Relaxed surfaces of Cu2GeTe2Se (Imm2)

Miller indices refer to the conventional cell with roughly a = 4.3 Å, b = 12.5 Å, c = 5.8 Å. A slab's termination, or an adsorbate's site, needn't be the most stable one. Unless it was free, the lattice is the bulk crystal's, which may come from another functional.

A (010) slab with H added as an adsorbate (8 Cu, 4 Ge, 1 H, 4 Se and 8 Te atoms), relaxed in r2SCAN+rVV10 with the first 16 atoms held:
25
Lattice="4.2212 5.6644 0 -4.2212 5.6644 0 0 0 24.6694" pbc="T T F"
Te 0 4.262 5.795
Te 0 9.926 5.795
Cu -2.111 3.173 6.605
Cu 2.111 3.173 6.605
Ge 0 5.628 7.957
Se -2.111 7.018 8.04
Se 2.111 7.018 8.04
Ge 0 11.292 7.957
Cu -2.111 8.435 9.958
Cu 2.111 8.435 9.958
Te 0 4.148 10.121
Te 0 9.812 10.121
Te -2.111 6.98 12.048
Te 2.111 6.98 12.048
Cu 0 5.603 12.211
Cu 0 11.267 12.211
Ge -2.111 2.866 14.147
Se -0.018 4.184 14.113
Se 0.018 9.849 14.113
Ge -2.111 8.187 14.472
Cu 0.009 0.22 15.734
Cu -0.009 5.884 15.734
Te 2.111 7.132 16.287
Te -2.111 5.962 17.088
H -2.111 7.51 17.716

A (010) slab with H added as an adsorbate (8 Cu, 4 Ge, 1 H, 4 Se and 8 Te atoms), relaxed in r2SCAN+rVV10 with the first 16 atoms held:
25
Lattice="4.2212 5.6644 0 -4.2212 5.6644 0 0 0 24.6694" pbc="T T F"
Te 0 4.262 5.795
Te 0 9.926 5.795
Cu -2.111 3.173 6.605
Cu 2.111 3.173 6.605
Ge 0 5.628 7.957
Se -2.111 7.018 8.04
Se 2.111 7.018 8.04
Ge 0 11.292 7.957
Cu -2.111 8.435 9.958
Cu 2.111 8.435 9.958
Te 0 4.148 10.121
Te 0 9.812 10.121
Te -2.111 6.98 12.048
Te 2.111 6.98 12.048
Cu 0 5.603 12.211
Cu 0 11.267 12.211
Se 0.069 9.813 14.131
H 0.073 1.416 14.209
Se 0.202 4.316 14.21
Ge -1.921 8.537 14.216
Ge -1.253 2.301 14.326
Cu 0.012 0.32 15.614
Cu 0.081 6.081 15.726
Te -2.08 7.143 16.399
Te 2.145 7.19 16.625

A (010) slab with CO added as an adsorbate (1 C, 8 Cu, 4 Ge, 1 O, 4 Se and 8 Te atoms), relaxed in r2SCAN+rVV10 with the first 16 atoms held:
26
Lattice="4.2212 5.6644 0 -4.2212 5.6644 0 0 0 24.6694" pbc="T T F"
Te 0 4.262 5.795
Te 0 9.926 5.795
Cu -2.111 3.173 6.605
Cu 2.111 3.173 6.605
Ge 0 5.628 7.957
Se -2.111 7.018 8.04
Se 2.111 7.018 8.04
Ge 0 11.292 7.957
Cu -2.111 8.435 9.958
Cu 2.111 8.435 9.958
Te 0 4.148 10.121
Te 0 9.812 10.121
Te -2.111 6.98 12.048
Te 2.111 6.98 12.048
Cu 0 5.603 12.211
Cu 0 11.267 12.211
Se 0 4.236 14.162
Ge -2.115 8.46 14.203
Ge 2.115 8.46 14.203
Se 0 9.873 14.156
Cu 0 0.358 15.605
Cu 0 5.565 16.189
Te -2.091 7.098 16.365
Te 2.091 7.098 16.365
C 0 4.581 17.745
O 0 4.09 18.768

A (010) slab (8 Cu, 4 Ge, 4 Se and 8 Te atoms), relaxed in r2SCAN+rVV10 with the first 16 atoms held:
24
Lattice="4.2212 5.6644 0 -4.2212 5.6644 0 0 0 24.6694" pbc="T T F"
Te 0 4.262 5.795
Te 0 9.926 5.795
Cu -2.111 3.173 6.605
Cu 2.111 3.173 6.605
Ge 0 5.628 7.957
Se -2.111 7.018 8.04
Se 2.111 7.018 8.04
Ge 0 11.292 7.957
Cu -2.111 8.435 9.958
Cu 2.111 8.435 9.958
Te 0 4.148 10.121
Te 0 9.812 10.121
Te -2.111 6.98 12.048
Te 2.111 6.98 12.048
Cu 0 5.603 12.211
Cu 0 11.267 12.211
Se 0 4.188 14.137
Se 0 9.845 14.128
Ge -2.111 8.454 14.212
Ge 2.111 8.454 14.212
Cu 0 0.34 15.552
Cu 0 6.001 15.577
Te -2.112 7.09 16.375
Te 2.112 7.09 16.375

A (010) slab (8 Cu, 4 Ge, 4 Se and 8 Te atoms), relaxed in HSE06+D4 with the first 16 atoms held:
24
Lattice="4.2212 5.6644 0 -4.2212 5.6644 0 0 0 24.6694" pbc="T T F"
Te 0 4.262 5.795
Te 0 9.926 5.795
Cu -2.111 3.173 6.605
Cu 2.111 3.173 6.605
Ge 0 5.628 7.957
Se -2.111 7.018 8.04
Se 2.111 7.018 8.04
Ge 0 11.292 7.957
Cu -2.111 8.435 9.958
Cu 2.111 8.435 9.958
Te 0 4.148 10.121
Te 0 9.812 10.121
Te -2.111 6.98 12.048
Te 2.111 6.98 12.048
Cu 0 5.603 12.211
Cu 0 11.267 12.211
Se 0 4.123 14.107
Se 0 9.788 14.107
Ge -2.111 8.409 14.188
Ge 2.111 8.409 14.188
Cu 0 0.295 15.553
Cu 0 5.959 15.553
Te -2.111 7.101 16.349
Te 2.111 7.101 16.349

A (010) slab with H added as an adsorbate (8 Cu, 4 Ge, 1 H, 4 Se and 8 Te atoms), relaxed in HSE06+D4 with the first 16 atoms held:
25
Lattice="4.2212 5.6644 0 -4.2212 5.6644 0 0 0 24.6694" pbc="T T F"
Te 0 4.262 5.795
Te 0 9.926 5.795
Cu -2.111 3.173 6.605
Cu 2.111 3.173 6.605
Ge 0 5.628 7.957
Se -2.111 7.018 8.04
Se 2.111 7.018 8.04
Ge 0 11.292 7.957
Cu -2.111 8.435 9.958
Cu 2.111 8.435 9.958
Te 0 4.148 10.121
Te 0 9.812 10.121
Te -2.111 6.98 12.048
Te 2.111 6.98 12.048
Cu 0 5.603 12.211
Cu 0 11.267 12.211
Ge 2.111 2.899 14.043
Se -0.038 4.159 14.142
Se 0.038 9.824 14.142
Ge 2.111 8.451 14.169
Cu -0.204 0.28 15.614
Cu 0.204 5.945 15.614
Te -2.111 6.844 16.103
Te 2.111 7.287 16.469
H -2.111 8.099 17.203

A (010) slab with CO added as an adsorbate (1 C, 8 Cu, 4 Ge, 1 O, 4 Se and 8 Te atoms), relaxed in HSE06+D4 with the first 16 atoms held:
26
Lattice="4.2212 5.6644 0 -4.2212 5.6644 0 0 0 24.6694" pbc="T T F"
Te 0 4.262 5.795
Te 0 9.926 5.795
Cu -2.111 3.173 6.605
Cu 2.111 3.173 6.605
Ge 0 5.628 7.957
Se -2.111 7.018 8.04
Se 2.111 7.018 8.04
Ge 0 11.292 7.957
Cu -2.111 8.435 9.958
Cu 2.111 8.435 9.958
Te 0 4.148 10.121
Te 0 9.812 10.121
Te -2.111 6.98 12.048
Te 2.111 6.98 12.048
Cu 0 5.603 12.211
Cu 0 11.267 12.211
Se 0 4.175 14.141
Se 0 9.805 14.127
Ge -2.114 8.414 14.18
Ge 2.114 8.414 14.18
Cu 0 0.309 15.588
Cu 0 5.565 16.145
Te -2.093 7.103 16.338
Te 2.093 7.103 16.338
C 0 4.551 17.727
O 0 4.034 18.727

A (010) slab (4 Cu, 2 Ge, 2 Se and 4 Te atoms), relaxed in r2SCAN:
12
Lattice="4.2339 0 0 0 5.7094 0 0 0 24.7149" pbc="T T F"
Te 0 4.29 7.062
Cu 2.117 3.193 7.858
Ge 0 5.676 9.22
Se 2.117 1.367 9.298
Cu 2.117 2.791 11.227
Te 0 4.186 11.387
Te 2.117 1.331 13.328
Cu 0 5.646 13.487
Se 0 4.221 15.417
Ge 2.117 2.821 15.495
Cu 0 0.339 16.857
Te 2.117 1.435 17.653

A (010) slab with H added as an adsorbate (8 Cu, 4 Ge, 1 H, 4 Se and 8 Te atoms), relaxed in r2SCAN with the first 12 atoms held:
25
Lattice="4.2339 5.7094 0 -4.2339 5.7094 0 0 0 24.7149" pbc="T T F"
Te 0 4.29 5.812
Te 0 10 5.812
Cu -2.117 3.193 6.608
Cu 2.117 3.193 6.608
Ge 0 5.676 7.97
Se -2.117 7.076 8.048
Se 2.117 7.076 8.048
Ge 0 11.385 7.97
Cu -2.117 8.501 9.977
Cu 2.117 8.501 9.977
Te 0 4.186 10.137
Te 0 9.895 10.137
Te 2.117 7.036 12.059
Cu -4.194 5.68 12.211
Cu -0.04 5.68 12.211
Te -2.117 7.16 12.172
Ge -2.117 2.897 14.166
Se -0.046 4.275 14.154
Se 0.046 9.984 14.154
Ge -2.117 8.373 14.581
Cu 0.045 0.223 15.841
Cu -0.045 5.932 15.841
Te 2.117 7.17 16.294
Te -2.117 5.977 17.254
H -2.117 7.529 17.862

A (010) slab with H added as an adsorbate (8 Cu, 4 Ge, 1 H, 4 Se and 8 Te atoms), relaxed in r2SCAN with the first 12 atoms held:
25
Lattice="4.2339 5.7094 0 -4.2339 5.7094 0 0 0 24.7149" pbc="T T F"
Te 0 4.29 5.812
Te 0 10 5.812
Cu -2.117 3.193 6.608
Cu 2.117 3.193 6.608
Ge 0 5.676 7.97
Se -2.117 7.076 8.048
Se 2.117 7.076 8.048
Ge 0 11.385 7.97
Cu -2.117 8.501 9.977
Cu 2.117 8.501 9.977
Te 0 4.186 10.137
Te 0 9.895 10.137
Te -2.151 7.081 12.119
Te 2.08 7.054 12.053
Cu -0.039 5.667 12.226
Cu -0.042 11.306 12.236
H 0.039 1.459 14.249
Se 0.159 4.368 14.243
Se 0.018 9.935 14.204
Ge -1.287 2.332 14.339
Ge -1.967 8.645 14.283
Cu -0.022 0.368 15.677
Cu 0.033 6.145 15.761
Te -2.119 7.227 16.458
Te 2.099 7.28 16.637

A (010) slab with CO added as an adsorbate (1 C, 8 Cu, 4 Ge, 1 O, 4 Se and 8 Te atoms), relaxed in r2SCAN with the first 12 atoms held:
26
Lattice="4.2339 5.7094 0 -4.2339 5.7094 0 0 0 24.7149" pbc="T T F"
Te 0 4.29 5.812
Te 0 10 5.812
Cu -2.117 3.193 6.608
Cu 2.117 3.193 6.608
Ge 0 5.676 7.97
Se -2.117 7.076 8.048
Se 2.117 7.076 8.048
Ge 0 11.385 7.97
Cu -2.117 8.501 9.977
Cu 2.117 8.501 9.977
Te 0 4.186 10.137
Te 0 9.895 10.137
Te -2.122 7.048 12.085
Te 2.122 7.048 12.085
Cu 0 5.652 12.232
Cu 0 11.348 12.251
Se 0 4.281 14.205
Ge -2.124 8.535 14.245
Ge 2.124 8.535 14.245
Se 0 9.954 14.205
Cu 0 0.36 15.653
Cu 0 5.626 16.245
Te -2.102 7.158 16.405
Te 2.102 7.158 16.405
C 0 4.667 17.817
O 0 4.203 18.853

A (010) slab (8 Cu, 4 Ge, 4 Se and 8 Te atoms), relaxed in r2SCAN with the first 12 atoms held:
24
Lattice="4.2339 5.7094 0 -4.2339 5.7094 0 0 0 24.7149" pbc="T T F"
Te 0 4.29 5.812
Te 0 10 5.812
Cu -2.117 3.193 6.608
Cu 2.117 3.193 6.608
Ge 0 5.676 7.97
Se -2.117 7.076 8.048
Se 2.117 7.076 8.048
Ge 0 11.385 7.97
Cu -2.117 8.501 9.977
Cu 2.117 8.501 9.977
Te 0 4.186 10.137
Te 0 9.895 10.137
Te -2.117 7.037 12.079
Te 2.117 7.037 12.079
Cu 0 5.642 12.243
Cu 0 11.352 12.239
Se 0 4.215 14.173
Ge -2.117 8.52 14.246
Ge 2.117 8.52 14.246
Se 0 9.924 14.17
Cu 0 0.328 15.61
Cu 0 6.045 15.605
Te -2.116 7.138 16.404
Te 2.116 7.138 16.404

A (101) slab (6 Cu, 3 Ge, 3 Se and 6 Te atoms), relaxed in r2SCAN with the first 6 atoms held:
18
Lattice="7.1079 0 0 -3.554 6.2105 0 0 0 21.9695" pbc="T T F"
Te 0.897 2.122 10.531
Te 4.451 4.088 10.531
Se 4.518 0 10.581
Ge 2.121 0 11.439
Cu 5.617 1.976 11.396
Cu 2.063 4.235 11.396
Te 3.216 2.108 7.146
Te -0.338 4.102 7.146
Se 6.713 0 7.305
Ge 4.457 0 8.035
Cu 0.804 1.97 7.981
Cu 4.358 4.24 7.981
Se 2.168 0 13.919
Te 5.776 2.004 13.966
Te 2.222 4.206 13.966
Cu 3.316 1.999 14.207
Cu -0.238 4.211 14.207
Ge 7.056 0 15.203

A (101) slab (6 Cu, 3 Ge, 3 Se and 6 Te atoms), relaxed in r2SCAN with the first 9 atoms held:
18
Lattice="7.1079 0 0 -3.554 6.2105 0 0 0 21.9695" pbc="T T F"
Ge 7.056 0 5.516
Cu 3.316 1.999 6.512
Cu -0.238 4.211 6.512
Se 2.168 0 6.8
Te 5.776 2.004 6.754
Te 2.222 4.206 6.754
Ge 2.121 0 9.281
Cu 5.617 1.976 9.324
Cu 2.063 4.235 9.324
Se 4.497 0 10.08
Te 0.902 2.143 10.192
Te 4.456 4.068 10.192
Ge 4.464 0 12.648
Cu 0.808 1.973 12.738
Cu 4.362 4.237 12.738
Se 6.715 0 13.394
Te 3.225 2.098 13.559
Te -0.329 4.112 13.559

A (101) slab with H added as an adsorbate (6 Cu, 3 Ge, 1 H, 3 Se and 6 Te atoms), relaxed in r2SCAN with the first 9 atoms held:
19
Lattice="7.1079 0 0 -3.554 6.2105 0 0 0 21.9695" pbc="T T F"
Te 3.216 2.108 5.896
Te -0.338 4.102 5.896
Se 6.713 0 6.055
Cu 0.804 1.97 6.731
Cu 4.358 4.24 6.731
Ge 4.457 0 6.785
Se 4.518 0 9.331
Te 0.897 2.122 9.281
Te 4.451 4.088 9.281
Ge 2.143 0 10.07
Cu 5.612 1.991 10.167
Cu 2.058 4.22 10.167
Se 2.212 0 12.739
Te 5.719 2.079 12.753
Te 2.165 4.131 12.753
Cu 3.294 1.985 13.141
Cu -0.26 4.226 13.141
Ge 7.024 0 13.543
H 0.112 0 15.069

A (101) slab with H added as an adsorbate (6 Cu, 3 Ge, 1 H, 3 Se and 6 Te atoms), relaxed in r2SCAN with the first 9 atoms held:
19
Lattice="7.1079 0 0 -3.554 6.2105 0 0 0 21.9695" pbc="T T F"
Ge 7.056 0 5.516
Cu 3.316 1.999 6.512
Cu -0.238 4.211 6.512
Se 2.168 0 6.8
Te 5.776 2.004 6.754
Te 2.222 4.206 6.754
Ge 2.121 0 9.281
Cu 5.617 1.976 9.324
Cu 2.063 4.235 9.324
Se 4.518 0 10.103
Te 0.917 2.134 10.192
Te 4.471 4.076 10.192
Ge 4.355 0 12.626
Cu 0.959 2.103 12.732
Cu 4.513 4.108 12.732
Se 6.831 0 13.2
Te 3.312 2.089 13.7
Te -0.242 4.121 13.7
H 6.525 0 14.643

A (101) slab with CO added as an adsorbate (1 C, 6 Cu, 3 Ge, 1 O, 3 Se and 6 Te atoms), relaxed in r2SCAN with the first 9 atoms held:
20
Lattice="7.1079 0 0 -3.554 6.2105 0 0 0 21.9695" pbc="T T F"
Te 3.216 2.108 5.896
Te -0.338 4.102 5.896
Se 6.713 0 6.055
Cu 0.804 1.97 6.731
Cu 4.358 4.24 6.731
Ge 4.457 0 6.785
Se 4.518 0 9.331
Te 0.897 2.122 9.281
Te 4.451 4.088 9.281
Cu 2.058 4.221 10.15
Ge -1.398 6.201 10.098
Cu 5.62 1.991 10.174
Se -1.347 6.205 12.559
Te 5.815 2.119 12.717
Te 2.149 4.24 12.694
Cu 3.323 2.039 12.839
Cu -0.241 4.285 13.637
Ge -0.013 0.032 13.826
C -0.353 4.423 15.451
O -0.372 4.42 16.588

A (101) slab (6 Cu, 3 Ge, 3 Se and 6 Te atoms), relaxed in r2SCAN with the first 9 atoms held:
18
Lattice="7.1079 0 0 -3.554 6.2105 0 0 0 21.9695" pbc="T T F"
Te 3.216 2.108 5.896
Te -0.338 4.102 5.896
Se 6.713 0 6.055
Cu 0.804 1.97 6.731
Cu 4.358 4.24 6.731
Ge 4.457 0 6.785
Se 4.518 0 9.331
Te 0.897 2.122 9.281
Te 4.451 4.088 9.281
Ge 2.149 0 10.08
Cu 5.615 1.986 10.187
Cu 2.061 4.223 10.187
Se 2.221 0.001 12.558
Te 5.84 2.009 12.739
Te 2.286 4.2 12.741
Cu 3.376 1.986 12.899
Cu -0.179 4.225 12.893
Ge -3.495 6.209 13.923

A (010) slab with O added as an adsorbate (8 Cu, 4 Ge, 1 O, 4 Se and 8 Te atoms), relaxed in r2SCAN with the first 12 atoms held:
25
Lattice="4.2339 5.7094 0 -4.2339 5.7094 0 0 0 24.7149" pbc="T T F"
Te 0 4.29 5.812
Te 0 10 5.812
Cu -2.117 3.193 6.608
Cu 2.117 3.193 6.608
Ge 0 5.676 7.97
Se -2.117 7.076 8.048
Se 2.117 7.076 8.048
Ge 0 11.385 7.97
Cu -2.117 8.501 9.977
Cu 2.117 8.501 9.977
Te 0 4.186 10.137
Te 0 9.895 10.137
Te 2.117 7.047 12.062
Cu 0.001 5.671 12.199
Te -2.117 7.058 12.163
Cu -0.001 11.38 12.199
Se -0.006 4.291 14.145
Se 0.006 10.001 14.145
Ge 2.117 2.991 14.239
Ge 2.117 8.531 14.214
Cu -0.034 0.171 15.847
Cu 0.034 5.88 15.847
O -2.117 8.341 15.975
Te 2.117 7.198 16.402
Te -2.117 6.558 16.899

A (010) slab with O added as an adsorbate (8 Cu, 4 Ge, 1 O, 4 Se and 8 Te atoms), relaxed in r2SCAN with the first 12 atoms held:
25
Lattice="4.2339 5.7094 0 -4.2339 5.7094 0 0 0 24.7149" pbc="T T F"
Te 0 4.29 5.812
Te 0 10 5.812
Cu -2.117 3.193 6.608
Cu 2.117 3.193 6.608
Ge 0 5.676 7.97
Se -2.117 7.076 8.048
Se 2.117 7.076 8.048
Ge 0 11.385 7.97
Cu -2.117 8.501 9.977
Cu 2.117 8.501 9.977
Te 0 4.186 10.137
Te 0 9.895 10.137
Te -2.156 7.043 12.064
Te 2.113 7.09 12.072
Cu -0.007 5.741 12.162
Cu -0.068 11.235 12.326
Se 0.033 4.592 14.242
Se -0.242 9.848 14.256
O 0.145 1.719 14.418
Ge -1.452 2.578 14.372
Ge 1.792 2.69 14.379
Cu 0.051 0.197 15.766
Cu -0.006 6.224 15.892
Te -2.135 7.202 16.731
Te 2.131 7.237 16.671

A (010) slab with O2H added as an adsorbate (8 Cu, 4 Ge, 1 H, 2 O, 4 Se and 8 Te atoms), relaxed in r2SCAN with the first 12 atoms held:
27
Lattice="4.2339 5.7094 0 -4.2339 5.7094 0 0 0 24.7149" pbc="T T F"
Te 0 4.29 5.812
Te 0 10 5.812
Cu -2.117 3.193 6.608
Cu 2.117 3.193 6.608
Ge 0 5.676 7.97
Se -2.117 7.076 8.048
Se 2.117 7.076 8.048
Ge 0 11.385 7.97
Cu -2.117 8.501 9.977
Cu 2.117 8.501 9.977
Te 0 4.186 10.137
Te 0 9.895 10.137
Cu -4.167 5.752 12.13
Te 2.111 7.021 12.075
Cu -0.047 5.671 12.209
Te -2.095 7.156 12.196
Se 0.056 9.875 13.92
Se -0.077 4.235 14.163
Ge 2.097 8.555 14.199
Ge 2.042 2.821 14.67
Cu 3.755 5.632 15.75
Cu -0.173 5.981 15.75
O 2.54 4.053 16.138
Te 1.883 7.316 16.413
Te -2.494 6.64 16.497
O 1.509 4.192 17.15
H 1.491 3.28 17.513

A (010) slab with O2H added as an adsorbate (8 Cu, 4 Ge, 1 H, 2 O, 4 Se and 8 Te atoms), relaxed in r2SCAN with the first 12 atoms held:
27
Lattice="4.2339 5.7094 0 -4.2339 5.7094 0 0 0 24.7149" pbc="T T F"
Te 0 4.29 5.812
Te 0 10 5.812
Cu -2.117 3.193 6.608
Cu 2.117 3.193 6.608
Ge 0 5.676 7.97
Se -2.117 7.076 8.048
Se 2.117 7.076 8.048
Ge 0 11.385 7.97
Cu -2.117 8.501 9.977
Cu 2.117 8.501 9.977
Te 0 4.186 10.137
Te 0 9.895 10.137
Te -2.117 7.06 12.101
Te 2.119 7.053 12.089
Cu -0.001 5.661 12.218
Cu 0.004 11.36 12.241
Se -0.016 4.256 14.149
Ge -2.123 2.864 14.23
Se -0.006 9.973 14.199
Ge -2.128 8.535 14.291
Cu 0.03 0.365 15.687
Cu 0.162 5.686 16.127
Te -1.987 7.03 16.384
Te 2.188 7.277 16.431
O 1.063 4.272 16.984
O 1.811 4.613 18.162
H 1.115 4.664 18.831

A (101) slab with O added as an adsorbate (6 Cu, 3 Ge, 1 O, 3 Se and 6 Te atoms), relaxed in r2SCAN with the first 9 atoms held:
19
Lattice="7.1079 0 0 -3.554 6.2105 0 0 0 21.9695" pbc="T T F"
Te 3.216 2.108 5.896
Te -0.338 4.102 5.896
Se 6.713 0 6.055
Cu 0.804 1.97 6.731
Cu 4.358 4.24 6.731
Ge 4.457 0 6.785
Se 4.518 0 9.331
Te 0.897 2.122 9.281
Te 4.451 4.088 9.281
Ge 2.134 0 10.092
Cu 5.629 2.002 10.226
Cu 2.075 4.209 10.226
Se 1.863 0 12.434
Te -1.134 2.422 12.724
Te 2.42 3.788 12.724
Cu 3.578 1.575 13.071
Cu 0.024 4.635 13.071
O 4.432 0 13.854
Ge 6.205 0 14.209

A (101) slab with O added as an adsorbate (6 Cu, 3 Ge, 1 O, 3 Se and 6 Te atoms), relaxed in r2SCAN with the first 9 atoms held:
19
Lattice="7.1079 0 0 -3.554 6.2105 0 0 0 21.9695" pbc="T T F"
Te 3.216 2.108 5.896
Te -0.338 4.102 5.896
Se 6.713 0 6.055
Cu 0.804 1.97 6.731
Cu 4.358 4.24 6.731
Ge 4.457 0 6.785
Se 4.518 0 9.331
Te 0.897 2.122 9.281
Te 4.451 4.088 9.281
Ge -1.403 6.196 10.103
Cu 5.608 1.988 10.165
Cu 2.083 4.221 10.167
Se -1.439 6.06 12.548
Te 5.751 1.801 12.715
Te 2.058 3.886 12.705
Cu 3.304 1.796 12.87
Cu -0.39 4.045 12.888
O 2.947 4.903 14.186
Ge 0.212 0.258 14.331

A (101) slab with O added as an adsorbate (6 Cu, 3 Ge, 1 O, 3 Se and 6 Te atoms), relaxed in r2SCAN with the first 9 atoms held:
19
Lattice="7.1079 0 0 -3.554 6.2105 0 0 0 21.9695" pbc="T T F"
Te 3.216 2.108 5.896
Te -0.338 4.102 5.896
Se 6.713 0 6.055
Cu 0.804 1.97 6.731
Cu 4.358 4.24 6.731
Ge 4.457 0 6.785
Se 4.518 0 9.331
Te 0.897 2.122 9.281
Te 4.451 4.088 9.281
Ge 2.156 0 10.112
Cu 5.619 1.994 10.199
Cu 2.065 4.216 10.199
Se 2.113 0 12.565
Te 5.676 2.071 12.748
Te 2.122 4.139 12.748
Cu 3.234 1.959 13.044
Cu -0.32 4.252 13.044
Ge 6.936 0 13.814
O 0.43 0.001 15.342
